Relaxed structures: Fm-3m Al(110) on I4/mcm Cr5B3(101)

8 cells of Al(110) on 3 of Cr5B3(101), with [1-12] along [1-3-1]; the film is strained by +1.9% and −0.2% in the plane and −0.5% along its normal. The learned potential PET-MAD placed the film on the substrate, for up to three pairs of terminations. DFT then relaxed up to 6 Å on each side of the interface, with the rest of the substrate held and the rest of the film rigid, and the same atoms of each slab alone.

The interface (Al72B45Cr75), relaxed in r2SCAN+rVV10:
192
Lattice="8.1065 5.6114 0 -8.1065 5.6114 0 0 0 38.4" pbc="T T F"
Cr 1 1.423 7.484
Cr -1.702 7.034 7.484
Cr 3.702 7.034 7.484
B -2.696 2.552 7.823
B 2.708 2.552 7.823
B 0.006 8.163 7.823
Cr -4.35 3.882 8.078
Cr 1.055 3.882 8.078
Cr -1.648 9.494 8.078
B -3.306 5.748 8.202
B 2.098 5.748 8.202
B 7.502 5.748 8.202
Cr -1.808 4.319 8.699
Cr 3.596 4.319 8.699
Cr -5.401 6.105 8.667
Cr 0.003 6.105 8.667
Cr 5.408 6.105 8.667
Cr 0.894 9.931 8.699
Cr -0.9 2.149 8.934
Cr -3.603 7.761 8.934
Cr 1.802 7.761 8.934
B 0.652 0.722 9.364
B -2.05 6.333 9.364
B 3.354 6.333 9.364
Cr -3.665 2.607 9.742
Cr 1.739 2.607 9.742
Cr -0.963 8.218 9.742
B -5.428 3.925 9.973
B -0.024 3.925 9.973
B 5.381 3.925 9.973
Cr -3.621 5.234 10.308
Cr 1.784 5.234 10.308
Cr 7.188 5.234 10.308
B -4.777 7.018 10.592
B 0.628 7.018 10.592
B 6.032 7.018 10.592
Cr -6.327 5.626 11.026
Cr -0.923 5.626 11.026
Cr 4.481 5.625 11.026
Cr -0.008 1.718 11.176
Cr -2.711 7.329 11.176
Cr 2.694 7.329 11.176
Cr -1.781 3.427 11.29
Cr 3.623 3.427 11.29
Cr 0.921 9.038 11.29
B 2.063 2.018 11.738
B -0.639 7.629 11.738
B 4.766 7.629 11.738
Cr -4.482 3.845 12.035
Cr 0.922 3.845 12.035
Cr -1.78 9.456 12.035
B -2.696 5.173 12.342
B 2.708 5.173 12.342
B 0.006 10.785 12.342
Cr -4.478 6.504 12.666
Cr 0.926 6.504 12.666
Cr 6.331 6.504 12.666
B -0.638 2.702 12.97
B -3.34 8.313 12.97
B 2.064 8.313 12.97
Cr 0.926 1.302 13.411
Cr -1.776 6.913 13.411
Cr 3.629 6.913 13.411
Cr -2.702 3.009 13.529
Cr 2.702 3.009 13.529
Cr 0 8.62 13.529
Cr 4.474 4.726 13.633
Cr -6.322 4.72 13.655
Cr -0.92 4.713 13.66
B -4.761 3.314 14.093
B 0.64 3.312 14.099
B -2.065 8.934 14.074
Cr -3.62 5.116 14.404
Cr 1.772 5.118 14.412
Cr 7.189 5.129 14.389
B -5.398 6.469 14.722
B 0.008 6.461 14.722
B 5.406 6.464 14.735
Cr -0.917 2.19 15.047
Cr -3.634 7.811 15.006
Cr 1.789 7.807 15.039
B 3.325 3.995 15.345
B 0.654 9.619 15.348
B -2.06 3.981 15.361
Cr -0.907 8.208 15.719
Cr -3.631 2.588 15.787
Cr 1.76 2.587 15.806
Cr -5.39 4.312 15.909
Cr 0.004 4.296 15.927
Cr 5.392 4.339 15.854
Cr -7.16 6.031 16.035
Cr -1.771 5.997 16
Cr 3.633 5.999 16.034
B -0.601 10.27 16.43
B -3.316 4.62 16.477
B 2.063 4.615 16.499
Cr -4.472 6.421 16.784
Cr 0.938 6.413 16.802
Cr 6.318 6.426 16.811
B -2.727 7.754 16.969
B -0.022 2.139 17.131
B 2.704 7.767 17.066
Cr -1.793 3.501 17.407
Cr 3.591 3.488 17.361
Cr 0.906 9.15 17.391
B 4.718 5.213 17.835
B -6.005 5.294 17.761
B -0.65 5.283 17.758
Cr -1.81 9.512 17.839
Cr -4.436 3.901 18.095
Cr -0.897 7.376 18.098
Cr 0.919 3.898 18.166
Cr -8.052 5.643 18.338
Cr -2.671 5.646 18.316
Cr 2.691 5.64 18.338
Cr 4.476 7.239 18.293
Cr 1.74 1.639 18.408
B -4.702 5.956 18.831
B 6.036 5.685 18.866
B 0.548 5.929 18.879
Al -3.33 7.797 19.082
Al 1.882 7.74 19.173
Al -1.078 1.948 19.252
Al -1.117 4.398 19.806
Al 2.872 3.636 19.868
Al -6.104 4.609 19.851
Al -0.767 9.495 19.984
Al -1.065 6.87 20.444
Al -3.612 3.026 20.495
Al 4.369 5.863 20.47
Al -3.581 5.707 20.814
Al 1.439 5.694 20.851
Al 0.39 0.504 21.08
Al 0.716 3.072 21.21
Al -3.141 8.739 21.5
Al 0.953 8.354 21.638
Al -1.6 1.807 22.326
Al -5.248 4.437 22.549
Al -5.336 7.22 22.524
Al -1.235 4.587 22.561
Al 3.137 7.192 22.617
Al 2.863 4.413 22.696
Al -1.184 10.179 22.665
Al -1.237 7.307 22.939
Al 0.739 3.064 24.034
Al -3.292 5.858 24.049
Al 0.862 5.887 24.037
Al -3.2 3.11 24.086
Al -7.284 5.897 24.052
Al 4.939 5.862 24.132
Al -3.283 8.673 24.168
Al 0.844 8.717 24.208
Al -1.205 1.666 25.569
Al -5.258 4.471 25.569
Al -1.205 4.471 25.569
Al 2.848 4.472 25.569
Al -5.258 7.277 25.569
Al -1.205 7.277 25.569
Al 2.848 7.277 25.569
Al -1.205 10.083 25.569
Al -3.233 3.066 27.001
Al 0.82 3.066 27.001
Al -7.286 5.872 27.001
Al -3.233 5.872 27.001
Al 0.82 5.872 27.001
Al 4.873 5.872 27.001
Al -3.233 8.677 27.001
Al 0.82 8.677 27.001
Al -1.206 1.662 28.357
Al -5.259 4.468 28.357
Al -1.205 4.468 28.357
Al 2.848 4.468 28.357
Al -5.259 7.273 28.357
Al -1.206 7.273 28.357
Al 2.848 7.273 28.357
Al -1.206 10.079 28.357
Al -3.232 3.057 29.827
Al 0.821 3.057 29.827
Al -7.285 5.863 29.827
Al -3.232 5.863 29.827
Al 0.821 5.863 29.827
Al 4.874 5.863 29.827
Al -3.232 8.668 29.827
Al 0.821 8.668 29.827
Al -1.206 1.652 31.119
Al -5.259 4.458 31.119
Al -1.206 4.458 31.119
Al 2.848 4.458 31.119
Al -5.259 7.263 31.119
Al -1.206 7.263 31.119
Al 2.848 7.263 31.119
Al -1.205 10.069 31.119

The strained slab of Fm-3m Al(110) alone (Al72), relaxed in r2SCAN+rVV10:
72
Lattice="8.1065 5.6114 0 -8.1065 5.6114 0 0 0 25.6" pbc="T T F"
Al -1.224 1.692 7.148
Al -5.278 4.498 7.148
Al -1.224 4.498 7.148
Al 2.829 4.498 7.147
Al -5.278 7.304 7.148
Al -1.224 7.304 7.148
Al 2.829 7.304 7.148
Al -1.224 10.11 7.148
Al -3.251 3.095 8.438
Al 0.802 3.095 8.438
Al -7.304 5.901 8.438
Al -3.251 5.901 8.438
Al 0.802 5.901 8.438
Al 4.855 5.901 8.438
Al -3.251 8.707 8.438
Al 0.802 8.707 8.438
Al -1.224 1.693 9.942
Al -5.277 4.499 9.942
Al -1.224 4.499 9.942
Al 2.829 4.499 9.942
Al -5.277 7.305 9.942
Al -1.224 7.305 9.942
Al 2.829 7.305 9.942
Al -1.224 10.11 9.942
Al -3.25 3.097 11.308
Al 0.803 3.096 11.308
Al -7.304 5.902 11.307
Al -3.251 5.902 11.308
Al 0.803 5.902 11.308
Al 4.856 5.902 11.308
Al -3.25 8.708 11.308
Al 0.803 8.708 11.308
Al -1.224 1.695 12.794
Al -5.277 4.501 12.794
Al -1.224 4.501 12.794
Al 2.829 4.501 12.794
Al -5.277 7.307 12.794
Al -1.224 7.307 12.794
Al 2.829 7.307 12.794
Al -1.224 10.112 12.794
Al -3.252 3.096 14.226
Al 0.801 3.096 14.226
Al -7.306 5.901 14.226
Al -3.252 5.901 14.226
Al 0.801 5.901 14.226
Al 4.854 5.901 14.226
Al -3.252 8.707 14.226
Al 0.801 8.707 14.226
Al -1.225 1.691 15.582
Al -5.278 4.497 15.582
Al -1.225 4.497 15.582
Al 2.829 4.497 15.582
Al -5.278 7.303 15.582
Al -1.225 7.303 15.582
Al 2.829 7.303 15.582
Al -1.225 10.108 15.582
Al -3.251 3.086 17.052
Al 0.802 3.086 17.052
Al -7.304 5.892 17.052
Al -3.251 5.892 17.052
Al 0.802 5.892 17.052
Al 4.855 5.892 17.052
Al -3.251 8.698 17.052
Al 0.802 8.698 17.052
Al -1.225 1.681 18.344
Al -5.278 4.487 18.344
Al -1.225 4.487 18.344
Al 2.829 4.487 18.344
Al -5.278 7.293 18.344
Al -1.225 7.293 18.344
Al 2.829 7.293 18.344
Al -1.225 10.098 18.344

The interface (Al72B45Cr75), relaxed in r2SCAN+rVV10:
192
Lattice="8.1065 5.6114 0 -8.1065 5.6114 0 0 0 38.4" pbc="T T F"
Cr -3.66 2.648 7.46
Cr 1.744 2.648 7.46
Cr -0.958 8.259 7.46
B -4.759 4.439 7.55
B 0.645 4.439 7.55
B 6.05 4.439 7.55
Cr -0.822 2.998 8.162
Cr -2.75 4.586 8.157
Cr 2.654 4.586 8.157
Cr -3.524 8.609 8.162
Cr 1.88 8.609 8.162
Cr -0.048 10.197 8.157
Cr -4.45 6.455 8.341
Cr 0.954 6.455 8.341
Cr 6.358 6.455 8.341
B -6.081 5.104 8.434
B -0.676 5.104 8.434
B 4.728 5.104 8.434
Cr 0.922 1.318 8.97
Cr -1.78 6.929 8.97
Cr 3.624 6.929 8.97
B -2.674 2.587 9.341
B 2.731 2.587 9.341
B 0.028 8.198 9.341
Cr -4.482 3.935 9.648
Cr 0.922 3.935 9.648
Cr -1.78 9.547 9.648
B -3.316 5.728 9.917
B 2.088 5.728 9.917
B 7.492 5.728 9.917
Cr -1.744 4.347 10.327
Cr 3.66 4.347 10.327
Cr 0.958 9.958 10.327
Cr -5.4 6.028 10.441
Cr 0.004 6.028 10.441
Cr 5.409 6.028 10.441
Cr -0.914 2.138 10.615
Cr -3.616 7.749 10.615
Cr 1.789 7.749 10.615
B 0.648 0.727 11.024
B -2.054 6.338 11.024
B 3.35 6.338 11.024
Cr -3.626 2.539 11.341
Cr 1.778 2.539 11.341
Cr -0.924 8.151 11.341
B -5.403 3.88 11.66
B 0.001 3.88 11.66
B 5.405 3.88 11.66
Cr -3.623 5.211 11.976
Cr 1.782 5.211 11.976
Cr 7.186 5.211 11.976
B -4.766 7.012 12.278
B 0.638 7.012 12.278
B 6.042 7.012 12.278
Cr -6.331 5.612 12.718
Cr -0.926 5.612 12.718
Cr 4.478 5.612 12.718
Cr 0 1.708 12.837
Cr -2.702 7.319 12.837
Cr 2.702 7.319 12.837
Cr -1.776 3.415 12.956
Cr 3.629 3.415 12.956
Cr 0.926 9.027 12.956
B 2.064 2.015 13.396
B -0.638 7.626 13.396
B 4.766 7.626 13.396
Cr -4.471 3.823 13.715
Cr 0.923 3.821 13.703
Cr -1.774 9.437 13.709
B -2.699 5.16 14.041
B 2.711 5.165 14.023
B 0.001 10.773 14.03
Cr -4.486 6.497 14.34
Cr 0.919 6.5 14.343
Cr 6.318 6.501 14.349
B -0.641 2.694 14.643
B -3.34 8.304 14.642
B 2.074 8.303 14.64
Cr 0.925 1.298 15.075
Cr -1.78 6.901 15.081
Cr 3.631 6.909 15.092
Cr -2.705 3.014 15.217
Cr 2.697 3.014 15.188
Cr 0.002 8.616 15.192
Cr -6.32 4.698 15.317
Cr 4.489 4.706 15.337
Cr -0.932 4.703 15.368
B -4.761 3.329 15.783
B 0.623 3.318 15.759
B -2.076 8.919 15.761
Cr -3.628 5.114 16.122
Cr 1.787 5.082 16.05
Cr 7.171 5.088 16.092
B -0.013 6.43 16.396
B -5.376 6.453 16.403
B 5.429 6.445 16.457
Cr -0.938 2.204 16.692
Cr -3.644 7.804 16.693
Cr 1.798 7.804 16.698
B 3.374 3.992 17.04
B 0.664 9.58 17.042
B -2.055 4.019 17.093
Cr -3.624 2.613 17.447
Cr 1.79 2.608 17.378
Cr -7.257 6.028 17.412
Cr -0.91 8.209 17.366
Cr -5.425 4.327 17.634
Cr 0.018 4.308 17.635
Cr 5.433 4.322 17.622
Cr 3.596 5.997 17.6
Cr -1.827 6.041 17.741
B 2.103 4.568 18.127
B -3.341 4.637 18.197
B -0.551 10.151 18.192
Cr 1.061 6.375 18.265
B 0.045 2.054 18.529
Cr 6.477 6.291 18.53
Cr -4.606 6.355 18.517
B -2.692 7.839 18.529
B 2.746 7.728 18.647
Al -1.784 3.205 19.127
Al 3.637 3.278 19.158
Al 0.818 8.694 19.218
Al -7.211 5.788 19.838
Al 1.016 3.463 19.876
Al 4.426 6.543 19.936
Al -4.461 3.91 19.953
Al -0.456 5.734 19.983
Al -1.836 9.63 20.011
Al -2.835 6.479 20.297
Al 1.92 6.792 20.711
Al -1.301 1.33 21.096
Al -5.298 7.066 21.17
Al 2.892 4.381 21.469
Al -1.603 4.029 21.588
Al -0.65 7.938 21.744
Al 1.732 9.212 21.784
Al -3.79 2.628 22.357
Al 0.679 2.788 22.609
Al -3.291 8.35 22.569
Al 0.53 5.549 22.712
Al 4.868 5.565 22.695
Al -7.528 5.696 22.683
Al -3.537 5.475 22.76
Al 2.615 6.942 24.009
Al -1.321 9.707 24.029
Al -1.409 1.393 24.069
Al 2.674 4.148 24.141
Al -1.439 6.923 24.128
Al -5.461 6.972 24.059
Al -5.459 4.134 24.202
Al -1.413 4.137 24.211
Al -3.425 2.74 25.568
Al 0.628 2.74 25.568
Al -7.478 5.545 25.568
Al -3.425 5.545 25.568
Al 0.628 5.545 25.568
Al 4.682 5.545 25.568
Al -3.425 8.351 25.568
Al 0.628 8.351 25.568
Al -1.4 1.334 27.001
Al -5.453 4.14 27.001
Al -1.4 4.14 27.001
Al 2.653 4.14 27.001
Al -5.453 6.945 27.001
Al -1.4 6.945 27.001
Al 2.653 6.945 27.001
Al -1.4 9.751 27.001
Al -3.425 2.735 28.357
Al 0.628 2.735 28.357
Al -7.479 5.541 28.357
Al -3.425 5.541 28.357
Al 0.628 5.541 28.357
Al 4.681 5.541 28.357
Al -3.426 8.347 28.357
Al 0.628 8.347 28.357
Al -1.399 1.325 29.826
Al -5.452 4.131 29.826
Al -1.399 4.131 29.826
Al 2.654 4.131 29.826
Al -5.452 6.936 29.826
Al -1.399 6.936 29.826
Al 2.654 6.936 29.826
Al -1.399 9.742 29.826
Al -3.425 2.726 31.118
Al 0.628 2.726 31.118
Al -7.479 5.531 31.118
Al -3.425 5.531 31.118
Al 0.628 5.531 31.118
Al 4.681 5.531 31.118
Al -3.425 8.337 31.118
Al 0.628 8.337 31.118

The interface (Al72B45Cr75), relaxed in r2SCAN+rVV10:
192
Lattice="8.1065 5.6114 0 -8.1065 5.6114 0 0 0 38.4" pbc="T T F"
B -2.597 2.636 7.428
B 2.807 2.636 7.428
B 0.105 8.248 7.428
Cr -4.307 3.908 7.591
Cr 1.097 3.908 7.591
Cr -1.605 9.519 7.591
B -3.322 5.729 7.77
B 2.083 5.729 7.77
B 7.487 5.729 7.77
Cr -5.345 6.052 8.24
Cr 0.06 6.052 8.24
Cr 5.464 6.052 8.24
Cr -1.805 4.357 8.275
Cr 3.599 4.357 8.275
Cr 0.897 9.968 8.275
Cr -0.966 2.131 8.531
Cr -3.668 7.743 8.531
Cr 1.736 7.743 8.531
B 0.666 0.782 8.699
B -2.036 6.394 8.699
B 3.368 6.394 8.699
Cr -3.649 2.588 9.215
Cr 1.755 2.588 9.215
Cr -0.947 8.199 9.215
B -5.418 3.92 9.485
B -0.014 3.92 9.485
B 5.39 3.92 9.485
Cr -3.623 5.237 9.843
Cr 1.781 5.237 9.843
Cr 7.186 5.237 9.843
B -4.783 7.01 10.129
B 0.621 7.01 10.129
B 6.026 7.01 10.129
Cr -6.352 5.637 10.526
Cr -0.948 5.637 10.526
Cr 4.457 5.637 10.526
Cr 0.003 1.706 10.676
Cr -2.699 7.317 10.676
Cr 2.705 7.317 10.676
Cr -1.782 3.433 10.807
Cr 3.623 3.433 10.807
Cr 0.921 9.044 10.807
B 2.062 2.021 11.246
B -0.641 7.632 11.246
B 4.764 7.632 11.246
Cr -4.482 3.844 11.54
Cr 0.922 3.844 11.54
Cr -1.78 9.456 11.54
B -2.697 5.176 11.859
B 2.707 5.176 11.859
B 0.005 10.787 11.859
Cr -4.48 6.507 12.185
Cr 0.924 6.507 12.185
Cr 6.328 6.507 12.185
B -0.638 2.702 12.483
B -3.34 8.313 12.483
B 2.064 8.313 12.483
Cr 0.926 1.302 12.923
Cr -1.776 6.913 12.923
Cr 3.629 6.913 12.923
Cr -2.702 3.009 13.042
Cr 2.702 3.009 13.042
Cr 0 8.62 13.042
Cr -6.331 4.716 13.161
Cr -0.926 4.716 13.161
Cr 4.478 4.716 13.161
B -4.768 3.312 13.606
B 0.64 3.311 13.605
B -2.072 8.93 13.603
Cr -3.635 5.117 13.908
Cr 1.778 5.111 13.923
Cr 7.17 5.112 13.909
B -5.406 6.46 14.246
B 0.009 6.461 14.227
B 5.393 6.458 14.228
Cr -0.926 2.183 14.541
Cr -3.632 7.796 14.536
Cr 1.784 7.796 14.543
B -2.059 3.989 14.847
B 3.339 3.989 14.874
B 0.637 9.608 14.852
Cr -3.624 2.587 15.281
Cr 1.777 2.593 15.305
Cr -0.917 8.214 15.269
Cr -5.409 4.337 15.405
Cr 0.013 4.295 15.418
Cr 5.394 4.314 15.436
Cr -1.771 5.998 15.504
Cr -7.171 6.003 15.553
Cr 3.631 5.99 15.571
B -3.314 4.633 15.948
B 2.08 4.598 16.008
B -0.624 10.241 15.964
Cr -4.501 6.407 16.313
Cr 0.933 6.379 16.276
Cr 6.295 6.402 16.252
B 0.027 2.133 16.585
B 2.69 7.727 16.608
B -2.72 7.756 16.551
Cr 3.635 3.441 16.924
Cr -1.785 3.457 16.901
Cr 0.934 9.085 16.892
B -0.671 5.274 17.245
B -6.087 5.259 17.383
B 4.682 5.258 17.44
Cr -4.477 3.89 17.472
Cr -1.786 9.533 17.522
Cr -0.845 7.381 17.596
Cr 0.935 3.888 17.672
Cr -0.034 0.064 17.782
Cr -2.698 5.68 17.773
Cr 2.625 5.658 17.845
Cr 4.529 7.37 17.814
Cr 1.859 1.71 17.879
B 5.987 5.878 18.325
B -4.748 5.761 18.393
B 0.499 5.89 18.368
Cr -1.01 2.01 18.467
Cr -3.435 7.512 18.625
Cr 1.76 7.576 18.641
Al -1.132 4.34 19.28
Al 0.137 9.266 19.306
Al 3.172 3.731 19.409
Al -4.832 3.754 19.886
Al -1.057 6.954 19.972
Al 3.602 6.568 20.072
Al 0.676 2.545 20.226
Al 7.197 5.813 20.189
Al -5.238 6.748 20.247
Al 1.228 5.314 20.352
Al -2.362 2.431 20.738
Al -2.824 5.206 21.199
Al -3.126 8.025 21.236
Al 1.387 7.887 21.254
Al 5.093 5.005 21.53
Al -6.796 5.061 21.484
Al 2.588 3.592 22.174
Al -0.571 3.703 22.528
Al -0.83 9.23 22.472
Al -0.712 6.455 22.607
Al -0.744 0.907 22.739
Al -4.709 3.619 22.672
Al 3.228 6.404 22.786
Al -4.821 6.505 22.855
Al -2.761 2.27 24.032
Al -2.718 5.053 24.065
Al 1.246 5.054 24.11
Al -2.752 7.89 24.087
Al 1.235 7.86 24.099
Al 1.251 2.251 24.155
Al -6.848 5.034 24.159
Al 5.347 5.066 24.169
Al -0.75 0.836 25.571
Al -4.803 3.641 25.571
Al -0.75 3.641 25.571
Al 3.303 3.641 25.571
Al -4.803 6.447 25.571
Al -0.75 6.447 25.571
Al 3.303 6.447 25.571
Al -0.75 9.253 25.571
Al -2.779 2.236 27.003
Al 1.275 2.236 27.003
Al -6.832 5.042 27.003
Al -2.779 5.042 27.003
Al 1.275 5.042 27.003
Al 5.328 5.042 27.003
Al -2.779 7.847 27.003
Al 1.275 7.847 27.003
Al -0.751 0.832 28.36
Al -4.804 3.637 28.36
Al -0.751 3.637 28.36
Al 3.302 3.637 28.36
Al -4.804 6.443 28.36
Al -0.751 6.443 28.36
Al 3.302 6.443 28.36
Al -0.751 9.249 28.36
Al -2.778 2.227 29.829
Al 1.276 2.227 29.829
Al -6.831 5.032 29.829
Al -2.778 5.032 29.829
Al 1.276 5.032 29.829
Al 5.329 5.032 29.829
Al -2.778 7.838 29.829
Al 1.276 7.838 29.829
Al -0.751 0.822 31.121
Al -4.804 3.627 31.121
Al -0.751 3.627 31.121
Al 3.302 3.627 31.121
Al -4.804 6.433 31.121
Al -0.751 6.433 31.121
Al 3.302 6.433 31.121
Al -0.751 9.239 31.121
